Relaxed structures: P21/m Ir4Si5(001) on Fm-3m NbN(100)

5 cells of Ir4Si5(001) on 11 of NbN(100), with [1-10] along [01-3]; the film is strained by +1.1% and −0.9% in the plane and +0.1% along its normal. The learned potential PET-MAD placed the film on the substrate, for up to three pairs of terminations. DFT then relaxed up to 6 Å on each side of the interface, with the rest of the substrate held and the rest of the film rigid, and the same atoms of each slab alone.

The interface (40 Ir, 66 N, 66 Nb and 50 Si atoms), relaxed in r2SCAN+rVV10:
222
Lattice="3.1143 6.2286 0 -12.4572 9.3429 0 0 0 38.4" pbc="T T F"
N -3.106 3.116 7.264
N 0.008 3.116 7.264
N -6.221 6.23 7.264
N -3.106 6.23 7.264
N 0.008 6.23 7.264
N -12.449 9.345 7.264
N -9.335 9.344 7.264
N -6.221 9.344 7.264
N -3.106 9.344 7.264
N -9.335 12.459 7.264
N -6.221 12.459 7.264
Nb -1.551 1.558 7.54
Nb -4.666 4.672 7.54
Nb -1.551 4.672 7.54
Nb 1.563 4.672 7.54
Nb -7.78 7.786 7.54
Nb -4.666 7.786 7.54
Nb -1.551 7.786 7.54
Nb -10.894 10.9 7.54
Nb -7.78 10.9 7.54
Nb -4.666 10.9 7.54
Nb -7.78 14.015 7.54
Nb 0.001 0.001 9.462
Nb -3.114 3.116 9.462
Nb 0.001 3.116 9.462
Nb -6.228 6.23 9.462
Nb -3.113 6.23 9.462
Nb 0.001 6.23 9.462
Nb -9.342 9.344 9.462
Nb -6.228 9.344 9.462
Nb -3.113 9.344 9.462
Nb -9.342 12.458 9.462
Nb -6.228 12.458 9.462
N -1.556 1.559 9.65
N -4.67 4.673 9.65
N -1.556 4.673 9.65
N 1.558 4.673 9.65
N -7.785 7.788 9.65
N -4.67 7.788 9.65
N -1.556 7.788 9.65
N -10.899 10.902 9.65
N -7.785 10.902 9.65
N -4.67 10.902 9.65
N -7.785 14.016 9.65
N 0 0 11.815
Nb -1.557 1.557 11.815
N -3.114 3.114 11.815
N 0 3.114 11.815
Nb -4.671 4.671 11.815
Nb -1.557 4.671 11.815
Nb 1.557 4.671 11.815
N -6.229 6.229 11.815
N -3.114 6.229 11.815
N 0 6.229 11.815
Nb -7.786 7.786 11.815
Nb -4.671 7.786 11.815
Nb -1.557 7.786 11.815
N -9.343 9.343 11.815
N -6.229 9.343 11.815
N -3.114 9.343 11.815
Nb -10.9 10.9 11.815
Nb -7.786 10.9 11.815
Nb -4.671 10.9 11.815
N -9.343 12.457 11.815
N -6.229 12.457 11.815
Nb -7.786 14.014 11.815
Nb 0.044 0.15 13.934
Nb -3.095 2.874 13.93
N -4.655 4.407 13.928
N -7.569 7.754 13.934
N -4.697 7.753 13.943
N -1.786 7.787 13.935
Nb -9.509 12.458 13.926
Nb 0.188 3.146 14.025
N 1.562 4.868 13.979
Nb -6.074 6.114 14.023
Nb -3.257 6.097 14.014
Nb -0.037 6.398 13.977
Nb -9.288 9.144 13.98
Nb -6.088 9.443 13.986
Nb -3.338 9.391 14.013
N -10.782 10.789 14.026
N -7.811 10.922 14.018
N -4.738 11.136 13.989
Nb -6.28 12.673 13.965
N -1.424 1.597 14.134
N -1.53 4.654 14.06
N -7.96 14.042 14.051
Nb -4.71 4.755 16.04
N -3.14 3.178 16.09
Nb 1.55 4.584 16.112
Nb -7.887 7.74 16.075
Nb -4.7 7.811 16.098
Nb -1.428 7.759 16.106
Nb -4.65 10.754 16.145
N -9.302 12.495 16.09
N 0.014 0.027 16.229
N -0.088 3.146 16.212
N 0.09 6.167 16.167
N -3.104 6.278 16.183
N -6.335 9.323 16.226
N -3.023 9.285 16.207
N -9.325 9.433 16.214
Nb -10.954 10.984 16.215
N -6.189 12.372 16.154
N -6.307 6.226 16.253
Nb -7.783 11.007 16.319
Nb -7.695 14.043 16.251
Nb -1.598 1.615 16.421
Nb -1.578 4.68 16.371
N -4.726 7.563 18.176
N -1.55 7.892 18.232
Nb -3.035 3.159 18.274
N -4.745 4.627 18.256
N 1.578 4.672 18.298
Nb -0.32 6.247 18.315
N -7.815 7.848 18.256
N -4.665 10.932 18.333
N -10.665 10.959 18.295
Nb -9.123 12.5 18.25
Nb 0.083 2.919 18.405
Nb -3.039 6.227 18.352
Nb -3.27 9.119 18.39
Nb -9.458 9.196 18.435
Nb -6.131 9.171 18.45
Nb -6.213 12.594 18.366
N -7.923 14.126 18.399
Nb 0.025 0.263 18.455
N -7.716 10.818 18.475
N -1.718 1.507 18.664
Nb -6.3 6.351 18.721
N -1.479 4.543 18.771
Si -4.586 4.463 20
Si 1.971 4.493 19.999
Si -4.718 10.418 20.158
Si -8.03 10.952 20.214
Si 0.783 7.631 20.351
Si -1.266 4.403 20.627
Si -9.777 7.534 20.83
Si -2.948 7.512 20.823
Si -6.498 7.705 20.808
Si -11.639 10.603 20.812
Ir -3.151 3.251 21.433
Ir -7.99 6.098 21.359
Ir -0.937 6.526 21.45
Ir -8.831 12.796 21.418
Ir 0.677 3.446 21.503
Ir -4.838 6.201 21.471
Ir 2.087 6.177 21.543
Ir -2.936 9.739 21.482
Ir -9.57 9.762 21.48
Ir -6.58 9.808 21.548
Si -1.097 2.286 22.612
Si -2.832 5.425 22.61
Si -4.727 8.529 22.586
Si -11.473 8.64 22.613
Si -6.816 11.838 22.729
Si -8.074 8.73 23.33
Si -6.306 5.468 23.378
Si 0.571 5.476 23.382
Si -1.286 8.598 23.366
Si -10.026 11.78 23.353
Ir -2.493 3.577 24.25
Ir -1.44 6.399 24.249
Ir -8.286 6.514 24.191
Ir -4.378 6.705 24.246
Ir -0.63 0.473 24.279
Ir 0.402 3.26 24.26
Ir -3.294 9.474 24.258
Ir -10.105 9.563 24.261
Ir -6.197 9.866 24.288
Ir -8.133 13.032 24.261
Si -4.531 4.485 25.165
Si -6.375 7.631 25.176
Si 0.465 7.595 25.187
Si -8.225 10.773 25.199
Si -10.191 13.84 25.185
Si -1.048 4.529 25.952
Si -9.768 7.644 25.952
Si -2.916 7.644 25.952
Si -11.636 10.758 25.952
Si -4.785 10.758 25.952
Ir 0.972 3.654 27.019
Ir -7.748 6.769 27.019
Ir -0.896 6.769 27.019
Ir -9.616 9.883 27.019
Ir -2.765 9.883 27.019
Ir -2.986 3.311 27.059
Ir -4.854 6.425 27.059
Ir 1.997 6.426 27.059
Ir -6.723 9.54 27.059
Ir -8.591 12.654 27.059
Si -0.934 2.434 27.628
Si -2.802 5.548 27.628
Si -11.523 8.662 27.628
Si -4.671 8.662 27.628
Si -6.54 11.776 27.628
Si -6.434 5.419 28.641
Si 0.417 5.419 28.641
Si -8.303 8.533 28.641
Si -1.452 8.533 28.641
Si -10.171 11.648 28.641
Si -0.435 0.61 29.394
Si -2.304 3.724 29.394
Si -4.172 6.839 29.394
Si -6.041 9.953 29.394
Si -7.909 13.067 29.394
Ir -0.066 2.949 29.743
Ir -1.934 6.063 29.743
Ir -10.654 9.177 29.743
Ir -3.803 9.177 29.743
Ir -5.672 12.292 29.743
Ir -5.767 5.878 30.807
Ir 1.085 5.878 30.807
Ir -7.635 8.992 30.807
Ir -0.784 8.992 30.807
Ir -9.504 12.106 30.807
Si -1.747 1.936 31.156
Si -3.616 5.051 31.156
Si -5.484 8.165 31.156
Si -7.353 11.279 31.156
Si -9.221 14.393 31.156

The slab of Fm-3m NbN(100) alone (66 N and 66 Nb atoms), relaxed in r2SCAN+rVV10:
132
Lattice="3.1143 6.2286 0 -12.4572 9.3429 0 0 0 25.6" pbc="T T F"
N -3.106 3.116 7.141
N 0.008 3.116 7.141
N -6.221 6.23 7.141
N -3.106 6.23 7.141
N 0.008 6.23 7.141
N -12.449 9.345 7.141
N -9.335 9.344 7.141
N -6.221 9.344 7.141
N -3.106 9.344 7.141
N -9.335 12.459 7.141
N -6.221 12.459 7.141
Nb -1.551 1.558 7.416
Nb -4.666 4.672 7.416
Nb -1.551 4.672 7.416
Nb 1.563 4.672 7.416
Nb -7.78 7.786 7.416
Nb -4.666 7.786 7.416
Nb -1.551 7.786 7.416
Nb -10.894 10.9 7.416
Nb -7.78 10.9 7.416
Nb -4.666 10.9 7.416
Nb -7.78 14.015 7.416
Nb 0.001 0.001 9.339
Nb -3.114 3.116 9.339
Nb 0.001 3.116 9.339
Nb -6.228 6.23 9.339
Nb -3.113 6.23 9.339
Nb 0.001 6.23 9.339
Nb -9.342 9.344 9.339
Nb -6.228 9.344 9.339
Nb -3.113 9.344 9.339
Nb -9.342 12.458 9.339
Nb -6.228 12.458 9.339
N -1.556 1.559 9.526
N -4.67 4.673 9.526
N -1.556 4.673 9.526
N 1.558 4.673 9.526
N -7.785 7.788 9.526
N -4.67 7.788 9.526
N -1.556 7.788 9.526
N -10.899 10.902 9.526
N -7.785 10.902 9.526
N -4.67 10.902 9.526
N -7.785 14.016 9.526
N 0 0 11.692
Nb -1.557 1.557 11.692
N -3.114 3.114 11.692
N 0 3.114 11.692
Nb -4.671 4.671 11.692
Nb -1.557 4.671 11.692
Nb 1.557 4.671 11.692
N -6.229 6.229 11.692
N -3.114 6.229 11.692
N 0 6.229 11.692
Nb -7.786 7.786 11.692
Nb -4.671 7.786 11.692
Nb -1.557 7.786 11.692
N -9.343 9.343 11.692
N -6.229 9.343 11.692
N -3.114 9.343 11.692
Nb -10.9 10.9 11.692
Nb -7.786 10.9 11.692
Nb -4.671 10.9 11.692
N -9.343 12.457 11.692
N -6.229 12.457 11.692
Nb -7.786 14.014 11.692
Nb -0.024 0.21 13.814
Nb 0.022 2.934 13.832
Nb -3.118 3.121 13.81
Nb -6.222 6.008 13.813
Nb -2.932 6.244 13.839
Nb -0.196 6.219 13.822
Nb -6.347 9.246 13.832
Nb -9.177 9.256 13.823
Nb -3.13 9.542 13.822
Nb -9.219 12.541 13.815
Nb -6.386 12.536 13.826
N -1.71 1.533 13.94
N -1.514 4.533 13.948
N 1.531 4.686 13.884
N -7.744 7.577 13.938
N -4.638 7.772 13.851
N -1.606 7.935 13.931
N -10.711 10.881 13.894
N -7.782 10.891 13.931
N -4.866 10.914 13.898
N -7.831 14.223 13.923
N -4.527 4.708 13.964
N -0.042 3.259 16.032
N -6.191 6.24 16.016
N 0.122 6.259 16.025
N -3.094 9.223 16.008
N -6.248 9.535 16.015
N -9.482 12.406 16.007
N -9.28 15.45 15.999
N -3.06 3.084 16.098
Nb 1.589 4.691 16.147
N -3.277 6.272 16.051
Nb -1.552 7.66 16.136
Nb -7.702 7.858 16.143
Nb -4.821 7.869 16.061
N -9.384 9.361 16.07
Nb -11.059 10.896 16.083
Nb -4.569 10.897 16.116
Nb -7.79 11.052 16.147
N -6.074 12.47 16.059
Nb -7.803 13.866 16.108
Nb -1.409 1.556 16.154
Nb -4.688 4.605 16.201
Nb -1.579 4.811 16.163
Nb -0.051 0.049 18.102
Nb 0.002 3.125 18.114
Nb -6.255 6.172 18.113
Nb -3.051 6.213 18.119
Nb -0.003 6.206 18.121
Nb -9.255 9.302 18.115
Nb -6.294 9.286 18.095
Nb -3.063 9.435 18.095
Nb -6.269 12.445 18.122
Nb -9.34 12.493 18.102
Nb -3.19 3.15 18.154
N -4.655 7.796 18.267
N -10.881 10.892 18.342
N -1.598 1.589 18.42
N -1.58 7.796 18.437
N -4.715 10.859 18.401
N -7.783 14.058 18.392
N -1.559 4.638 18.468
N 1.562 4.676 18.453
N -4.652 4.751 18.518
N -7.783 7.711 18.467
N -7.799 10.908 18.451

The strained slab of P21/m Ir4Si5(001) alone (40 Ir and 50 Si atoms), relaxed in r2SCAN+rVV10:
90
Lattice="3.1143 6.2286 0 -12.4572 9.3429 0 0 0 25.6" pbc="T T F"
Si -4.316 4.641 7.292
Si -6.184 7.755 7.292
Si 0.667 7.755 7.292
Si -8.053 10.869 7.292
Si -9.921 13.984 7.292
Si -1.006 4.574 8.079
Si -9.726 7.689 8.079
Si -2.875 7.689 8.079
Si -11.595 10.803 8.079
Si -4.743 10.803 8.079
Ir -2.93 3.356 8.684
Ir 0.989 3.661 8.742
Ir -4.799 6.471 8.684
Ir 2.052 6.471 8.684
Ir -7.731 6.776 8.742
Ir -0.88 6.776 8.742
Ir -6.668 9.585 8.684
Ir -9.6 9.89 8.742
Ir -2.748 9.89 8.742
Ir -8.536 12.699 8.684
Si -0.894 2.466 9.781
Si -2.763 5.58 9.781
Si -11.483 8.694 9.781
Si -4.632 8.694 9.781
Si -6.5 11.808 9.781
Si -6.16 5.577 10.553
Si 0.692 5.577 10.553
Si -8.028 8.691 10.553
Si -1.177 8.691 10.553
Si -9.897 11.805 10.553
Ir -0.523 0.552 11.465
Ir 0.535 3.352 11.481
Ir -2.392 3.666 11.465
Ir -8.185 6.467 11.481
Ir -1.333 6.467 11.481
Ir -4.26 6.78 11.465
Ir -10.053 9.581 11.481
Ir -3.202 9.581 11.481
Ir -6.129 9.895 11.465
Ir -7.997 13.009 11.465
Si -4.422 4.562 12.379
Si -6.29 7.676 12.379
Si 0.561 7.676 12.379
Si -8.159 10.79 12.379
Si -10.028 13.904 12.379
Si -0.947 4.601 13.159
Si -9.666 7.715 13.159
Si -2.815 7.715 13.159
Si -11.535 10.829 13.159
Si -4.684 10.829 13.159
Ir 1.074 3.726 14.226
Ir -7.646 6.84 14.226
Ir -0.795 6.84 14.226
Ir -9.515 9.954 14.226
Ir -2.664 9.954 14.226
Ir -2.884 3.383 14.267
Ir -4.753 6.497 14.267
Ir 2.099 6.497 14.267
Ir -6.622 9.611 14.267
Ir -8.49 12.726 14.267
Si -0.833 2.505 14.835
Si -2.701 5.619 14.835
Si -11.421 8.734 14.835
Si -4.57 8.734 14.835
Si -6.438 11.848 14.835
Si -6.333 5.49 15.849
Si 0.518 5.49 15.849
Si -8.202 8.605 15.849
Si -1.35 8.605 15.849
Si -10.07 11.719 15.849
Si -0.334 0.682 16.601
Si -2.203 3.796 16.601
Si -4.071 6.91 16.601
Si -5.94 10.024 16.601
Si -7.808 13.139 16.601
Ir 0.035 3.02 16.95
Ir -1.833 6.135 16.95
Ir -10.553 9.249 16.95
Ir -3.702 9.249 16.95
Ir -5.57 12.363 16.95
Ir -5.666 5.949 18.014
Ir 1.186 5.949 18.014
Ir -7.534 9.064 18.014
Ir -0.683 9.064 18.014
Ir -9.403 12.178 18.014
Si -1.646 2.008 18.363
Si -3.514 5.122 18.363
Si -5.383 8.236 18.363
Si -7.251 11.35 18.363
Si -9.12 14.465 18.363

The interface (40 Ir, 66 N, 66 Nb and 50 Si atoms), relaxed in r2SCAN+rVV10:
222
Lattice="3.1143 6.2286 0 -12.4572 9.3429 0 0 0 38.4" pbc="T T F"
N -3.106 3.116 7.17
N 0.008 3.116 7.17
N -6.221 6.23 7.17
N -3.106 6.23 7.17
N 0.008 6.23 7.17
N -12.449 9.345 7.17
N -9.335 9.344 7.17
N -6.221 9.344 7.17
N -3.106 9.344 7.17
N -9.335 12.459 7.17
N -6.221 12.459 7.17
Nb -1.551 1.558 7.446
Nb -4.666 4.672 7.446
Nb -1.551 4.672 7.446
Nb 1.563 4.672 7.446
Nb -7.78 7.786 7.446
Nb -4.666 7.786 7.446
Nb -1.551 7.786 7.446
Nb -10.894 10.9 7.446
Nb -7.78 10.9 7.446
Nb -4.666 10.9 7.446
Nb -7.78 14.015 7.446
Nb 0.001 0.001 9.368
Nb -3.114 3.116 9.368
Nb 0.001 3.116 9.368
Nb -6.228 6.23 9.368
Nb -3.113 6.23 9.368
Nb 0.001 6.23 9.368
Nb -9.342 9.344 9.368
Nb -6.228 9.344 9.368
Nb -3.113 9.344 9.368
Nb -9.342 12.458 9.368
Nb -6.228 12.458 9.368
N -1.556 1.559 9.556
N -4.67 4.673 9.556
N -1.556 4.673 9.556
N 1.558 4.673 9.556
N -7.785 7.788 9.556
N -4.67 7.788 9.556
N -1.556 7.788 9.556
N -10.899 10.902 9.556
N -7.785 10.902 9.556
N -4.67 10.902 9.556
N -7.785 14.016 9.556
N 0 0 11.721
Nb -1.557 1.557 11.721
N -3.114 3.114 11.721
N 0 3.114 11.721
Nb -4.671 4.671 11.721
Nb -1.557 4.671 11.721
Nb 1.557 4.671 11.721
N -6.229 6.229 11.721
N -3.114 6.229 11.721
N 0 6.229 11.721
Nb -7.786 7.786 11.721
Nb -4.671 7.786 11.721
Nb -1.557 7.786 11.721
N -9.343 9.343 11.721
N -6.229 9.343 11.721
N -3.114 9.343 11.721
Nb -10.9 10.9 11.721
Nb -7.786 10.9 11.721
Nb -4.671 10.9 11.721
N -9.343 12.457 11.721
N -6.229 12.457 11.721
Nb -7.786 14.014 11.721
N 1.729 4.564 13.821
N -1.335 7.737 13.845
N -7.851 7.953 13.818
N -11.117 10.932 13.835
N -1.553 1.549 13.909
Nb -0.063 3.29 13.896
N -4.693 4.707 13.856
N -1.706 4.778 13.87
Nb 0.075 6.039 13.869
Nb -6.431 6.235 13.892
Nb -3.102 6.464 13.867
N -4.825 7.754 13.883
Nb -3.079 9.156 13.889
Nb -9.363 9.534 13.88
N -4.625 10.727 13.881
N -7.607 10.919 13.861
Nb -9.338 12.217 13.886
N -7.759 13.982 13.866
Nb -6.037 12.45 14.021
Nb -3.107 3.16 14.124
Nb -9.334 15.515 14.136
Nb -6.223 9.326 14.179
Nb -4.54 4.624 16.041
Nb 1.667 4.749 16.024
Nb -7.706 7.796 16.019
Nb -1.593 7.794 16.035
Nb -1.581 1.594 16.145
N 0.044 3.161 16.141
Nb -1.686 4.589 16.079
N -0.056 6.189 16.137
N -3.144 6.265 16.07
Nb -4.717 7.861 16.104
N -9.333 9.323 16.125
N -3.12 9.408 16.061
Nb -10.939 10.84 16.057
Nb -7.711 10.907 16.103
Nb -4.784 10.92 16.075
N -9.351 12.423 16.142
Nb -7.915 14.12 16.083
N -6.221 6.185 16.199
N -6.255 12.571 16.266
N -0.055 0.103 16.372
N -3.148 3.017 16.387
N -6.238 9.361 16.454
N -4.688 4.674 18.127
N 1.546 4.72 18.127
N -7.785 7.797 18.12
N -1.588 7.683 18.155
Nb -3.171 9.298 18.209
N -10.862 10.835 18.155
N -7.945 13.95 18.162
Nb -0.191 3.105 18.325
N -1.756 4.632 18.27
N -4.628 7.729 18.298
Nb -9.227 9.463 18.345
N -7.771 10.944 18.327
N -1.581 1.581 18.378
Nb 0.079 6.339 18.352
N -4.673 10.896 18.381
Nb -6.188 6.322 18.475
Nb -6.392 12.516 18.516
Nb -6.162 9.254 18.707
Nb -9.504 12.439 18.711
Nb -3.32 3.099 18.856
Nb -9.305 15.46 18.878
Nb -3.23 6.105 18.958
Ir -4.681 11.413 20.463
Ir -0.744 5.306 20.648
Ir 0.831 2.62 20.735
Si -4.941 4.922 20.731
Si -7.303 7.876 20.716
Ir -9.742 8.502 20.674
Ir -2.643 8.818 20.74
Si 1.721 4.924 20.766
Si -0.447 7.791 20.917
Si -9.383 10.954 20.875
Si -11.85 9.492 21.526
Si -6.833 12.407 21.473
Si -1.357 3.088 21.587
Si -2.971 6.348 21.584
Si -4.951 9.269 21.604
Si -6.736 6.032 22.478
Si -8.559 9.151 22.604
Si 0.161 6.027 22.658
Si -10.411 12.427 22.701
Si -1.627 9.35 22.758
Ir -4.632 5.378 23.149
Ir -6.497 8.253 23.099
Ir -8.373 11.404 23.072
Ir 2.261 5.312 23.188
Ir 0.36 8.274 23.189
Ir -5.503 11.095 23.229
Ir 0.167 1.811 23.33
Ir -1.771 4.866 23.3
Ir -10.435 7.941 23.327
Ir -3.547 8.079 23.314
Si 0.28 4.02 24.339
Si -8.422 7.09 24.309
Si -1.581 7.102 24.329
Si -10.294 10.202 24.301
Si -3.454 10.303 24.308
Si -1.195 0.921 25.119
Si -3.075 4.041 25.13
Si -4.94 7.167 25.096
Si -6.818 10.266 25.086
Si -8.678 13.375 25.117
Ir 0.687 2.139 26.007
Ir -5.097 4.932 25.986
Ir 1.754 4.932 25.986
Ir -1.182 5.254 26.007
Ir -6.966 8.047 25.986
Ir -0.114 8.047 25.986
Ir -9.902 8.368 26.007
Ir -3.05 8.368 26.007
Ir -8.834 11.161 25.986
Ir -4.919 11.482 26.007
Si -1.337 3.027 26.902
Si -3.206 6.141 26.902
Si -11.926 9.255 26.902
Si -5.074 9.255 26.902
Si -6.943 12.37 26.902
Si -6.564 6.185 27.694
Si 0.287 6.185 27.694
Si -8.433 9.299 27.694
Si -1.581 9.299 27.694
Si -10.301 12.413 27.694
Ir -2.677 2.194 28.717
Ir -4.546 5.308 28.717
Ir 2.306 5.308 28.717
Ir -6.414 8.422 28.717
Ir -8.283 11.537 28.717
Ir 0.193 1.829 28.769
Ir -1.676 4.944 28.769
Ir -10.396 8.058 28.769
Ir -3.544 8.058 28.769
Ir -5.413 11.172 28.769
Si 0.369 4.062 29.32
Si -8.351 7.176 29.32
Si -1.499 7.176 29.32
Si -10.219 10.29 29.32
Si -3.368 10.29 29.32
Si -3.177 3.985 30.468
Si -5.045 7.1 30.468
Si 1.806 7.1 30.468
Si -6.914 10.214 30.468
Si -8.782 13.328 30.468
Si 0.917 2.263 31.188
Si -0.952 5.377 31.188
Si -9.672 8.491 31.188
Si -2.821 8.491 31.188
Si -4.689 11.606 31.188
Ir -5.554 4.605 31.285
Ir 1.298 4.605 31.285
Ir -7.422 7.72 31.285
Ir -0.571 7.72 31.285
Ir -9.291 10.834 31.285

The strained slab of P21/m Ir4Si5(001) alone (40 Ir and 50 Si atoms), relaxed in r2SCAN+rVV10:
90
Lattice="3.1143 6.2286 0 -12.4572 9.3429 0 0 0 24" pbc="T T F"
Ir 0.958 2.506 6.715
Ir -0.791 5.358 6.714
Ir -9.623 8.529 6.696
Ir -2.773 8.724 6.706
Ir -4.489 11.605 6.73
Si -5.263 4.815 6.785
Si 1.558 4.816 6.762
Si -7.413 7.714 6.833
Si -0.673 7.697 6.85
Si -9.371 10.87 6.845
Si -3.16 6.171 7.427
Si -11.932 9.317 7.447
Si -1.229 3.105 7.622
Si -4.969 9.335 7.589
Si -6.765 12.425 7.586
Si -8.614 9.176 8.625
Si -1.749 9.217 8.65
Si 0.146 6.046 8.652
Si -6.678 6.052 8.678
Si -10.458 12.349 8.654
Ir -6.551 8.322 9.106
Ir 0.305 8.302 9.097
Ir -8.402 11.413 9.085
Ir -4.632 5.197 9.227
Ir 2.195 5.221 9.222
Ir 0.106 1.712 9.311
Ir -1.804 4.881 9.321
Ir -3.638 7.934 9.303
Ir -10.524 7.984 9.319
Ir -5.517 11.08 9.331
Si 0.237 3.97 10.312
Si -8.478 7.097 10.313
Si -1.603 7.101 10.319
Si -10.319 10.216 10.315
Si -3.474 10.188 10.317
Si -3.109 4.005 11.116
Si -4.978 7.122 11.107
Si 1.873 7.122 11.109
Si -6.852 10.235 11.112
Si -8.719 13.347 11.113
Ir 0.652 2.108 12.017
Ir -5.132 4.901 11.996
Ir 1.72 4.901 11.996
Ir -1.216 5.222 12.017
Ir -7 8.015 11.996
Ir -0.149 8.015 11.996
Ir -9.936 8.336 12.017
Ir -3.085 8.336 12.017
Ir -8.869 11.129 11.996
Ir -4.953 11.45 12.017
Si -1.372 2.995 12.912
Si -3.24 6.109 12.912
Si -11.96 9.224 12.912
Si -5.109 9.224 12.912
Si -6.978 12.338 12.912
Si -6.598 6.153 13.704
Si 0.253 6.153 13.704
Si -8.467 9.267 13.704
Si -1.616 9.267 13.704
Si -10.336 12.381 13.704
Ir -2.712 2.162 14.727
Ir -4.58 5.276 14.727
Ir 2.271 5.276 14.727
Ir -6.449 8.391 14.727
Ir -8.317 11.505 14.727
Ir 0.158 1.798 14.779
Ir -1.71 4.912 14.779
Ir -10.43 8.026 14.779
Ir -3.579 8.026 14.779
Ir -5.447 11.141 14.779
Si 0.335 4.03 15.33
Si -8.385 7.144 15.33
Si -1.534 7.144 15.33
Si -10.254 10.258 15.33
Si -3.402 10.258 15.33
Si -3.211 3.954 16.478
Si -5.08 7.068 16.478
Si 1.772 7.068 16.478
Si -6.948 10.182 16.478
Si -8.817 13.297 16.478
Si 0.882 2.231 17.198
Si -0.986 5.345 17.198
Si -9.706 8.46 17.198
Si -2.855 8.46 17.198
Si -4.723 11.574 17.198
Ir -5.588 4.574 17.294
Ir 1.263 4.574 17.294
Ir -7.457 7.688 17.294
Ir -0.606 7.688 17.294
Ir -9.326 10.802 17.294
